Relaxed structures: amorphous SiO2/HfO2 with an oxide layer of 75% Gd and 25% Ta

Each slab has the added oxide between SiO2 below and HfO2 above. Learned potentials melted, quenched and relaxed it. DFT then relaxed only its middle, for up to 12 steps.

A slab (Gd6Hf24O110Si24Ta2), relaxed in r2SCAN:
166
Lattice="10.5 0 0 0 10.5 0 0 0 30" pbc="T T F"
O 9.397 2.346 5.478
O 0.727 4.237 5.512
O 8.346 4.826 5.485
O 1.41 1.772 5.948
Si 9.644 3.925 5.88
O 10.32 10.194 5.969
O 6.551 6.678 6.092
O 3.377 3.662 6.156
Si 10.37 1.303 6.264
Si 1.814 3.294 6.358
O 2.364 9.515 6.473
Si 7.235 5.285 6.602
O 6.019 4.172 6.747
O 4.699 8.564 6.697
Si 0.819 9.331 6.924
O 4.219 6.012 7.017
Si 4.443 4.417 7.139
Si 5.361 7.169 7.084
O 0.429 7.787 7.252
O 9.6 4.135 7.467
Si 3.451 9.07 7.601
O 9.992 1.498 7.846
O 1.483 3.366 7.956
O 7.773 5.666 8.111
O 2.749 7.837 8.439
O 0.869 9.965 8.424
Si 0.24 4.218 8.586
Si 1.226 7.245 8.601
O 5.928 7.349 8.612
O 4.053 10.207 8.604
O 4.112 3.984 8.664
O 0.948 5.666 8.697
Si 10.428 0.563 9.099
Si 7.205 6.627 9.294
O 9.046 10.435 9.615
O 6.447 0.499 9.696
Si 4.84 0.341 9.857
O 9.918 3.795 9.909
O 0.728 7.713 10.043
O 8.245 7.699 9.962
O 4.242 1.799 10.105
Si 3.794 3.342 10.127
O 0.738 1.241 10.296
Si 7.828 0.45 10.54
O 6.714 5.704 10.523
O 2.256 3.299 10.716
O 8.229 1.956 11.064
O 4.603 9.898 11.147
O 4.632 4.183 11.211
Si 9.202 3.267 11.277
Si 1.295 2.212 11.472
Si 8.447 8.281 11.502
Si 0.954 8.043 11.591
O 7.701 9.736 11.636
O 2.048 9.246 11.691
O 8.402 4.449 12.026
Si 7.278 5.623 12.034
O 9.966 8.501 12.018
O 10.488 2.882 12.187
Si 3.596 9.223 12.191
O 7.848 7.087 12.444
O 1.545 6.818 12.491
O 4.013 7.689 12.474
O 2.007 1.406 12.647
Si 4.78 4.302 12.823
O 6.128 5.249 13.121
Si 2.967 6.729 13.339
O 3.534 5.202 13.379
O 5 2.894 13.499
O 3.637 10.157 13.553
Si 2.284 0.583 14.031
Gd 5.223 1.09 14.642
O 1.139 10.187 14.649
O 2.842 7.346 14.793
O 7.095 10.459 14.792
O 3.011 1.603 15.056
O 6.404 7.457 15.183
O 7.029 3.845 15.573
Ta 6.624 5.678 15.882
O 8.954 8.579 15.858
Ta 7.166 9.086 15.993
Gd 0.484 8.926 16.375
O 5.111 9.471 16.445
O 5.332 1.892 16.736
Gd 3.78 7.657 16.71
Gd 10.415 2.508 16.877
O 8.583 1.227 16.972
Gd 3.159 2.67 17.01
O 5.092 5.677 16.973
O 7.961 6.034 17.014
O 1.478 4.172 17.055
O 1.505 1.012 17.212
Hf 7.189 2.678 17.227
O 1.609 7.191 17.171
O 8.903 3.755 17.85
O 7.283 9.492 17.939
Gd 5.119 0.025 18.42
Hf 1.602 5.633 18.488
O 3.067 9.352 18.574
O 10.43 9.51 18.591
O 6.441 3.942 18.681
O 10.178 6.643 18.815
O 3.505 6.718 18.843
O 6.928 1.427 18.94
O 3.389 1.486 18.901
Hf 8.654 0.223 18.957
O 10.293 1.548 18.994
O 3.312 4.179 18.998
Hf 8.57 5.446 18.999
Hf 1.616 0.298 19.134
O 6.794 6.531 19.151
Hf 5.041 5.396 19.313
O 0.542 4.339 19.676
O 5.212 9.098 20.146
Hf 10.357 8.032 20.314
Hf 3.275 8.136 20.328
O 8.512 9.207 20.329
Hf 3.517 2.742 20.47
Hf 6.77 2.781 20.459
Hf 10.148 2.868 20.496
O 8.429 4.01 20.501
Hf 6.86 8.006 20.477
O 1.538 9.329 20.616
O 1.608 6.795 20.703
O 1.623 1.721 20.817
O 5.122 4.027 20.807
O 8.537 1.435 20.868
O 5.082 1.5 20.891
O 5 6.714 20.933
O 8.66 6.733 20.894
O 3.33 2.651 22.516
O 6.83 2.653 22.517
O 10.324 2.655 22.518
O 3.329 7.903 22.528
O 6.831 7.905 22.529
O 10.322 7.907 22.53
O 3.331 0.124 22.713
O 6.832 0.125 22.717
O 10.331 0.127 22.717
O 3.332 5.378 22.72
O 6.833 5.378 22.721
O 10.332 5.38 22.724
Hf 1.581 1.24 22.999
Hf 5.083 1.239 22.999
Hf 8.581 1.243 23.002
Hf 1.582 6.492 23.013
Hf 5.084 6.491 23.013
Hf 8.581 6.496 23.017
Hf 3.332 3.902 24.102
Hf 6.833 3.902 24.105
Hf 10.332 3.904 24.105
Hf 3.332 9.158 24.108
Hf 6.832 9.157 24.111
Hf 10.33 9.159 24.112
O 1.581 2.61 24.47
O 5.081 2.609 24.471
O 8.58 2.61 24.477
O 5.082 5.049 24.535
O 1.585 5.05 24.536
O 8.583 5.051 24.537
O 1.579 7.863 24.483
O 5.08 7.862 24.485
O 8.579 7.863 24.491
O 1.583 10.305 24.53
O 5.08 10.305 24.531
O 8.582 10.307 24.533

A slab (Gd6Hf24O110Si24Ta2), relaxed in r2SCAN:
166
Lattice="10.5 0 0 0 10.5 0 0 0 29" pbc="T T F"
O 9.19 0.723 5.039
O 6.332 1.3 5.018
O 3.861 0.31 5.181
O 1.359 10.039 5.264
O 3.289 8.157 5.445
O 3.444 5.372 5.597
Si 7.74 1.018 5.792
Si 2.856 9.693 5.827
Si 10.483 0.13 5.91
Si 4.929 1.329 5.872
O 4.402 2.863 5.952
Si 3.821 6.833 6.224
O 5.456 6.79 6.241
Si 3.469 4.04 6.547
O 7.414 4.981 6.511
O 1.947 3.514 6.597
O 8.003 7.577 6.607
O 7.447 10.14 6.574
O 9.841 3.925 6.745
O 0.426 1.409 6.78
O 7.867 2.301 6.779
O 9.927 9.384 6.783
Si 6.879 6.454 6.936
Si 0.567 2.962 7.171
Si 8.284 3.799 7.207
Si 8.409 9.022 7.212
O 5.157 0.792 7.405
O 3.045 9.826 7.457
O 3.082 6.84 7.702
O 3.98 4.497 8.052
O 5.314 8.679 8.225
Si 4.472 10.071 8.231
O 6.716 6.516 8.555
O 0.556 2.949 8.789
O 8.104 3.951 8.798
O 8.279 9.181 8.804
Si 2.705 7.038 9.264
Si 5.8 7.587 9.362
O 1.522 8.033 9.503
Si 3.624 4.376 9.615
O 4.119 0.087 9.706
O 2.535 5.535 9.916
Gd 10.172 9.263 9.85
O 9.989 0.896 10.047
O 4.255 7.35 10.019
O 3.037 2.952 10.146
Si 0.022 2.365 10.211
Si 8.395 4.388 10.343
O 4.994 4.48 10.47
O 8.502 5.968 10.627
O 9.738 3.649 10.777
O 6.526 7.685 10.836
O 5.581 1.842 11.003
Si 4.64 0.54 11.173
O 7.287 3.767 11.31
Si 5.773 3.392 11.429
Si 8.041 7.263 11.504
O 9.153 8.371 11.478
O 1.013 2.246 11.582
Si 2.583 2.515 11.628
O 5.208 9.76 11.897
O 3.32 1.117 12.049
O 2.696 8.468 12.108
Hf 4.45 7.914 12.181
O 2.696 3.704 12.775
O 5.207 3.591 12.93
O 7.607 6.888 13.03
O 4.239 6.062 13.16
O 9.013 3.92 13.438
Si 3.998 4.485 13.527
Gd 2.115 9.755 13.761
Gd 0.496 3.377 13.954
O 7.082 9.914 14.133
O 4.497 8.638 14.212
O 0.589 0.912 14.35
O 0.835 8.209 14.482
Si 7.725 6.652 14.632
Si 8.085 3.788 14.73
O 1.079 5.357 14.742
O 7.072 2.566 14.831
Si 5.945 9.113 14.87
O 7.183 5.163 14.971
O 3.821 4.487 15.122
O 6.506 7.574 15.273
O 9.116 6.917 15.377
O 1.832 2.591 15.745
Gd 4.428 6.565 15.687
Ta 0.565 6.843 15.676
Gd 7.665 0.772 15.764
O 9.281 3.596 15.886
O 2.322 10.133 16.002
Ta 0.945 0.959 16.23
O 5.705 9.874 16.28
O 2.438 7.208 16.396
O 9.723 0.029 16.487
Gd 2.59 4.054 17.233
O 0.474 5.306 17.452
O 4.539 5.302 17.556
O 0.402 7.938 17.618
O 0.353 2.412 17.707
O 4.42 7.871 17.743
Hf 2.515 8.893 17.728
O 7.606 2.631 17.824
O 4.409 2.697 17.808
O 7.66 5.174 17.813
Hf 9.37 3.99 17.917
O 7.606 10.464 17.907
O 7.681 8.034 17.988
Hf 6.013 3.997 18.21
Hf 9.336 9.27 18.177
O 1.169 10.443 18.242
Hf 5.88 9.311 18.293
O 3.884 10.255 18.424
O 2.456 5.442 19.24
Hf 0.682 6.518 19.229
Hf 4.206 6.517 19.309
Hf 0.555 1.438 19.43
Hf 7.685 1.362 19.395
Hf 4.261 1.467 19.358
Hf 7.723 6.559 19.358
O 9.486 5.432 19.496
O 9.412 0.196 19.6
O 2.393 7.973 19.619
O 5.957 0.277 19.683
O 5.93 5.42 19.66
O 2.411 2.324 19.751
O 9.407 2.756 19.788
O 9.495 7.954 19.822
O 5.967 2.757 19.853
O 5.889 7.948 19.854
O 0.682 1.534 21.467
O 4.179 1.535 21.469
O 7.681 1.534 21.468
O 0.683 6.785 21.471
O 4.18 6.784 21.472
O 7.678 6.786 21.472
O 0.68 4.056 21.66
O 4.18 4.057 21.665
O 7.681 4.057 21.663
O 0.68 9.306 21.663
O 4.183 9.309 21.661
O 7.679 9.306 21.666
Hf 2.429 2.939 21.953
Hf 5.93 2.939 21.953
Hf 9.43 2.938 21.952
Hf 2.431 8.189 21.956
Hf 5.929 8.188 21.958
Hf 9.43 8.188 21.957
Hf 0.681 0.273 23.049
Hf 4.182 0.273 23.05
Hf 7.681 0.272 23.051
Hf 0.681 5.522 23.05
Hf 4.179 5.523 23.054
Hf 7.68 5.523 23.052
O 2.429 1.563 23.425
O 5.931 1.557 23.42
O 9.43 1.558 23.421
O 2.43 6.813 23.428
O 5.927 6.808 23.428
O 9.43 6.809 23.426
O 2.428 4.371 23.479
O 5.931 4.367 23.482
O 9.431 4.369 23.48
O 2.432 9.623 23.478
O 5.929 9.617 23.487
O 9.431 9.619 23.483

A slab (Gd6Hf24O110Si24Ta2), relaxed in r2SCAN:
166
Lattice="10.5 0 0 0 10.5 0 0 0 29" pbc="T T F"
O 3.067 4.83 5.088
O 5.625 4.54 5.208
O 4.667 7.1 5.156
O 2.52 8.545 5.283
O 5.421 1.825 5.469
O 1.335 2.779 5.498
O 0.708 10.421 5.54
Si 4.436 5.567 5.602
O 0.04 7.7 5.618
O 4.965 9.688 5.601
O 9.241 5.176 5.728
Si 4.02 8.399 5.892
O 3.071 0.876 5.989
O 7.597 3.036 5.967
Si 1.106 8.886 6
Si 1.522 1.25 6.103
Si 5.995 3.208 6.073
Si 2.011 4.146 6.13
Si 4.64 0.647 6.234
Si 10.241 6.297 6.396
O 1.077 5.396 6.584
Si 8.636 4.002 6.698
O 4.352 5.691 7.223
O 9.753 3.099 7.439
O 2.792 3.655 7.483
O 3.855 8.33 7.522
O 1.115 1.322 7.648
O 5.402 3.393 7.597
O 1.316 8.785 7.627
O 5.012 0.699 7.819
O 9.558 6.74 7.815
O 7.817 4.798 7.854
Si 4.153 4.334 8.082
Si 10.461 2.067 8.457
Si 2.661 8.774 8.544
Si 8.626 5.834 8.784
Si 5.425 0.699 9.415
O 2.599 10.15 9.398
O 2.598 7.471 9.508
O 6.985 0.769 9.642
O 4.199 4.508 9.674
O 9.702 5.039 9.75
O 7.763 6.802 9.726
O 9.882 1.771 9.822
O 4.672 2.021 9.982
O 4.811 9.996 10.486
Si 4.789 3.431 10.773
Si 3.202 10.106 10.931
Si 2.357 7.293 11.095
Gd 8.008 1.902 11.17
O 6.32 3.702 11.265
Si 10.226 5.429 11.263
O 0.946 6.496 11.271
Si 7.955 7.298 11.295
O 8.536 8.756 11.531
O 2.396 8.859 11.629
O 3.588 6.6 11.844
O 3.011 0.814 11.946
O 0.023 4.041 11.984
O 8.915 6.096 11.985
O 3.788 3.308 12.051
O 6.569 7.05 12.081
O 10.051 1.511 12.466
O 7.552 0.5 12.781
Si 3.779 1.91 12.907
Gd 6.229 9.13 13.006
Si 9.976 2.977 13.116
Gd 6.786 4.951 13.156
O 5.276 1.484 13.258
O 8.335 3.172 13.296
Gd 9.491 10.003 13.311
Si 3.889 6.668 13.47
O 4.942 5.567 13.886
O 4.375 8.157 13.97
O 2.402 6.3 14.06
O 2.881 1.994 14.239
O 7.919 8.513 14.243
O 0.303 3.338 14.436
Hf 6.963 1.521 14.566
O 0.776 0.386 14.846
O 6.304 3.544 15.054
O 8.617 0.394 15.158
O 5.997 10.246 15.164
Si 1.931 1.395 15.378
Si 1.844 6.663 15.522
O 0.377 5.93 15.704
O 1.906 8.273 15.665
Hf 7.714 9.267 16.094
Gd 4.285 9.111 16.204
Ta 0.387 4.035 16.268
O 2.597 0.378 16.509
O 1.705 2.625 16.477
O 7.199 1.846 16.588
O 9.531 8.432 16.616
Hf 0.604 9.611 16.555
O 2.764 6.044 16.691
O 9.325 3.295 16.763
O 6.224 8.046 16.799
Ta 5.983 3.343 16.955
O 4.488 2.349 17.093
O 5.245 5.06 17.643
O 10.37 0.54 17.733
O 0.841 4.768 18.036
O 7.833 10.349 17.953
Hf 8.723 1.753 18.069
O 4.396 10.306 18.121
O 8.102 6.004 18.211
Hf 3.061 1.511 18.342
O 1.284 8.857 18.288
Hf 6.21 6.749 18.419
Hf 3.316 5.477 18.508
Gd 10.191 6.949 18.477
O 7.096 3.174 18.603
O 4.201 7.379 18.788
O 3.034 3.487 18.962
O 1.292 1.804 19.309
O 9.532 3.151 19.425
Hf 0.645 10.217 19.638
O 6.43 8.286 19.662
O 9.616 8.63 19.707
Hf 0.97 3.783 19.822
Hf 8.031 4.592 19.757
Hf 4.607 9.339 19.795
Hf 7.873 9.649 19.815
O 2.758 0.048 20.065
O 2.219 5.669 20.125
O 9.354 0.626 20.178
O 6.299 5.619 20.152
O 9.748 5.591 20.237
O 6.071 0.215 20.262
O 0.849 4.408 21.846
O 4.346 4.406 21.848
O 7.846 4.407 21.846
O 0.848 9.658 21.844
O 4.346 9.656 21.846
O 7.848 9.657 21.843
O 0.849 1.685 22.039
O 4.349 1.684 22.04
O 7.848 1.683 22.038
O 0.849 6.934 22.04
O 4.348 6.932 22.043
O 7.849 6.933 22.039
Hf 2.598 0.571 22.329
Hf 6.098 0.571 22.328
Hf 9.598 0.571 22.328
Hf 2.597 5.82 22.331
Hf 6.098 5.82 22.331
Hf 9.599 5.82 22.33
Hf 0.849 3.156 23.429
Hf 4.348 3.155 23.43
Hf 7.848 3.155 23.429
Hf 0.848 8.407 23.429
Hf 4.349 8.406 23.43
Hf 7.849 8.406 23.427
O 9.598 4.449 23.802
O 2.595 4.451 23.806
O 6.098 4.452 23.805
O 2.596 9.701 23.803
O 6.099 9.701 23.802
O 9.597 9.7 23.8
O 2.599 2.008 23.854
O 6.098 2.01 23.854
O 9.598 2.008 23.852
O 2.598 7.259 23.855
O 6.1 7.261 23.853
O 9.598 7.259 23.854

A slab (Gd6Hf24O110Si24Ta2), relaxed in r2SCAN:
166
Lattice="10.5 0 0 0 10.5 0 0 0 30" pbc="T T F"
O 4.816 9.271 5.496
O 5.303 1.534 5.622
O 2.946 6.941 5.719
O 7.318 10.379 5.707
O 1.127 8.597 5.81
O 5.71 4.229 5.923
Si 5.718 0.02 6.07
O 1.994 0.681 6.139
O 5.503 6.865 6.204
Si 4.252 7.87 6.212
O 0.053 6.23 6.286
O 7.854 5.862 6.422
Si 1.434 7.113 6.405
O 9.991 10.393 6.413
Si 5.011 2.874 6.504
O 3.381 3.003 6.47
O 0.699 2.908 6.58
Si 1.025 9.971 6.638
Si 8.499 0.38 6.719
O 8.59 2.023 6.697
Si 6.28 5.552 6.71
Si 2.096 2.129 6.896
Si 9.253 5.872 7.254
Si 9.8 2.844 7.427
O 5.594 0.103 7.693
O 3.852 8.416 7.679
O 9.397 4.352 7.793
O 5.571 2.79 8.049
O 1.685 7.072 8.024
O 1.512 9.627 8.169
O 8.112 10.235 8.162
O 6.005 5.307 8.312
O 2.183 1.842 8.5
O 9.069 6.907 8.518
Si 2.499 8.381 8.56
O 10.091 1.973 8.763
Si 6.66 10.375 8.875
Si 5.738 3.947 9.188
O 6.84 8.755 9.388
Si 1.007 1.957 9.606
Si 8.247 7.889 9.641
O 4.306 3.983 9.924
O 7.01 3.761 10.124
O 2.899 8.162 10.098
O 6.462 0.784 10.195
O 1.519 3.37 10.26
O 9.4 8.91 10.261
O 0.816 0.623 10.535
Si 2.925 4.067 10.785
O 7.676 6.881 10.838
O 2.657 5.643 11.007
Si 10.03 10.224 11.079
O 8.876 0.872 11.195
O 4.915 6.941 11.436
Si 3.244 7.135 11.357
Si 7.314 0.935 11.601
Si 7.391 3.829 11.676
O 8.974 3.897 11.847
Si 6.439 6.695 11.921
O 3.267 3.175 12.094
O 6.93 2.382 12.313
O 6.64 5.089 12.43
O 0.009 9.623 12.497
O 2.544 7.733 12.649
O 7.114 10.238 12.648
O 0.736 3.223 12.983
O 4.293 9.749 13.019
Si 9.952 4.188 13.119
O 10.214 5.749 13.187
O 6.809 7.67 13.18
Si 2.3 3.05 13.402
Gd 9.572 7.736 13.522
Gd 2.066 9.634 13.635
Ta 5.812 9.395 13.838
O 2.44 1.588 14.081
O 2.697 4.348 14.296
O 9.202 3.668 14.532
O 5.972 0.491 14.949
O 0.622 8.444 14.972
Gd 6.99 3.804 15.325
O 8.849 7.293 15.54
O 5.481 8.391 15.479
O 3.045 9.876 15.687
O 3.433 6.589 15.807
O 4.6 3.717 16.063
Gd 3.285 1.528 16.217
Ta 3.002 4.779 16.168
O 0.81 5.665 16.221
Hf 10.371 3.984 16.308
O 1.72 3.214 16.388
Si 6.499 0.718 16.495
O 7.343 2.076 16.505
O 8.302 4.757 16.739
Hf 0.062 7.551 16.678
Hf 3.659 8.305 16.679
Gd 7.213 7.777 16.891
O 7.406 9.98 17.082
O 5.063 0.613 17.38
O 1.768 8.452 17.666
O 9.218 8.575 17.827
O 3.155 5.065 18.142
O 5.052 8.249 18.124
O 10.118 3.629 18.235
O 2.485 1.332 18.344
O 10.313 0.659 18.542
O 10.158 6.333 18.535
O 7.064 6.229 18.555
Hf 8.661 4.976 18.715
O 6.964 0.971 18.954
Hf 1.529 10.052 18.976
Hf 8.642 10.171 18.951
Hf 5.404 10.005 19.073
O 3.49 9.937 19.549
O 7.044 8.881 19.783
O 4.823 3.195 19.995
O 8.149 3.546 20.007
Hf 3.374 4.852 20.044
O 0.139 8.953 20.012
Gd 10.45 2.317 20.095
Hf 3.319 1.674 20.196
O 2.135 3.328 20.292
Hf 6.719 7.002 20.32
Hf 0.058 7.073 20.334
Hf 6.714 2.248 20.385
O 1.707 6.022 20.732
O 8.624 6.228 20.706
O 1.566 0.737 20.775
O 5.191 0.751 20.796
O 8.629 0.837 20.777
O 5.069 5.971 20.755
O 3.371 2.018 22.42
O 6.867 2.014 22.422
O 10.372 2.013 22.426
O 3.373 7.268 22.428
O 6.869 7.264 22.431
O 10.368 7.264 22.431
O 3.366 4.741 22.623
O 6.867 4.74 22.622
O 10.372 4.737 22.622
O 3.367 9.992 22.626
O 6.87 9.987 22.621
O 10.368 9.988 22.617
Hf 1.617 0.604 22.907
Hf 5.12 0.602 22.908
Hf 8.618 0.603 22.907
Hf 1.619 5.852 22.915
Hf 5.118 5.854 22.916
Hf 8.621 5.854 22.913
Hf 3.368 3.265 24.008
Hf 6.867 3.266 24.006
Hf 10.369 3.267 24.009
Hf 3.368 8.518 24.012
Hf 6.87 8.516 24.012
Hf 10.369 8.52 24.01
O 1.626 1.972 24.38
O 5.12 1.972 24.38
O 8.612 1.975 24.378
O 1.617 4.412 24.441
O 5.114 4.412 24.436
O 8.62 4.414 24.433
O 1.625 7.224 24.384
O 5.119 7.221 24.39
O 8.621 7.224 24.386
O 1.614 9.665 24.435
O 5.12 9.661 24.434
O 8.62 9.665 24.434

A slab (Gd6Hf24O110Si24Ta2), relaxed in r2SCAN:
166
Lattice="10.5 0 0 0 10.5 0 0 0 29" pbc="T T F"
O 3.835 1.949 5.057
O 5.42 7.312 5.056
O 4.566 9.791 5.139
O 7.179 9.641 5.218
O 4.214 4.76 5.304
O 2.009 0.063 5.491
O 0.617 8.298 5.548
O 9.753 10.49 5.549
O 2.869 7.014 5.595
Si 5.799 8.831 5.622
Si 3.579 0.453 5.7
O 0.619 5.64 5.683
Si 4.319 6.324 5.8
O 7.817 1.751 5.907
Si 3.627 3.347 5.903
Si 8.202 0.136 6.029
Si 0.658 9.84 6.045
O 2.006 3.444 6.081
Si 1.352 7.005 6.144
O 9.778 3.491 6.191
Si 0.667 4.243 6.513
Si 8.435 2.931 6.891
O 5.976 8.555 7.215
O 3.978 0.544 7.278
O 4.425 3.103 7.299
O 7.401 4.099 7.414
O 4.625 6.351 7.402
O 8.092 10.269 7.624
O 0.725 9.852 7.654
O 1.272 7.04 7.777
Si 4.677 1.736 8.137
O 0.771 4.534 8.112
Si 5.634 7.336 8.228
O 8.822 2.155 8.258
O 6.238 1.427 8.461
Si 7.788 0.97 8.672
O 6.863 6.361 8.678
Si 7.417 4.84 8.869
Si 0.809 9.903 9.258
O 3.613 2.101 9.39
Si 1.61 7.062 9.363
O 8.961 4.682 9.491
Si 0.097 4.61 9.556
O 5.042 7.878 9.605
O 1.399 0.834 9.694
O 6.357 4.085 9.812
O 1.672 8.624 9.762
O 2.959 6.404 9.918
O 9.92 9.684 10.003
Si 2.154 2.176 10.134
O 0.434 6.141 10.135
O 7.925 0.665 10.246
O 0.999 3.392 10.238
Si 4.212 7.055 10.751
Si 8.976 10.328 11.203
Si 5.857 4.375 11.345
O 4.965 5.751 11.347
O 2.567 2.079 11.725
O 5.007 3.041 11.779
O 3.797 8.192 11.787
O 4.51 0.328 12.041
O 8.372 9.059 11.956
O 9.837 0.765 12.218
O 7.121 4.518 12.274
Si 4.103 1.86 12.358
Gd 9.652 7.341 12.383
Si 3.961 9.446 12.819
O 1.166 7.746 13.008
Gd 1.073 1.328 13.401
O 2.483 9.91 13.411
O 9.014 5.913 13.817
O 3.763 2.044 13.938
O 4.957 8.976 13.956
Gd 7.527 4.258 14.349
O 9.579 8.435 14.456
O 0.216 2.98 14.595
Ta 1.23 8.662 14.637
O 0.456 10.444 14.984
O 5.532 3.589 15.159
Si 4.731 2.186 15.316
O 5.694 0.902 15.429
O 6.851 6.08 15.381
Gd 8.767 10.33 15.379
Hf 8.784 6.85 15.568
O 0.613 6.953 15.59
O 3.017 5.689 15.824
O 2.648 8.698 15.958
Gd 5.278 9.267 16.018
O 8.716 1.931 16.215
O 8.866 4.737 16.226
O 7.645 8.58 16.202
Ta 10.221 3.281 16.348
O 3.659 2.334 16.537
Gd 5.014 5.424 16.508
Si 1.638 6.056 16.5
O 0.814 4.764 17.004
O 4.562 7.541 17.531
O 0.969 2.391 17.581
O 9.31 6.893 17.711
O 9.238 10.256 17.742
O 4.067 10.305 17.782
O 6.759 3.421 17.922
O 1.722 6.922 17.921
O 1.559 10.254 18.02
O 6.743 10.343 17.99
Hf 2.74 1.416 18.052
O 6.873 6.718 18.111
Hf 2.846 8.624 18.151
Hf 8.107 1.56 18.273
O 9.249 3.323 18.254
Hf 8.151 5.093 18.339
Hf 8.037 8.558 18.279
O 4.559 5.081 18.818
O 4.294 1.782 19.349
Hf 0.301 6.778 19.442
Hf 5.365 6.935 19.413
Hf 0.137 10.259 19.437
Hf 5.366 10.409 19.45
Hf 0.363 3.353 19.509
Hf 5.515 3.437 19.479
O 9.552 8.528 19.642
O 9.53 1.429 19.692
O 9.549 5.21 19.726
O 4.218 8.648 19.738
O 6.787 1.603 19.898
O 1.638 1.675 19.901
O 1.514 5.002 19.923
O 1.56 8.521 19.892
O 6.756 8.603 19.883
O 6.849 5.021 19.986
O 5.655 10.327 21.549
O 0.408 3.324 21.557
O 5.654 3.34 21.556
O 0.412 6.827 21.558
O 5.657 6.83 21.556
O 0.405 10.333 21.551
O 8.187 6.827 21.745
O 2.932 10.332 21.744
O 2.933 3.334 21.755
O 8.182 3.333 21.75
O 2.935 6.831 21.752
O 8.179 10.329 21.755
Hf 1.817 1.581 22.038
Hf 7.07 1.581 22.037
Hf 1.819 5.082 22.043
Hf 7.066 5.082 22.041
Hf 1.82 8.582 22.035
Hf 7.069 8.576 22.037
Hf 4.403 3.333 23.142
Hf 9.653 3.329 23.139
Hf 4.405 6.832 23.141
Hf 9.653 6.827 23.138
Hf 4.403 10.331 23.132
Hf 9.656 10.328 23.137
O 0.446 1.576 23.511
O 5.696 1.583 23.504
O 0.446 5.077 23.513
O 5.697 5.084 23.515
O 0.447 8.584 23.505
O 5.697 8.582 23.508
O 3.256 1.58 23.563
O 8.507 1.582 23.564
O 3.256 5.085 23.572
O 8.505 5.082 23.567
O 3.256 8.585 23.562
O 8.507 8.574 23.564
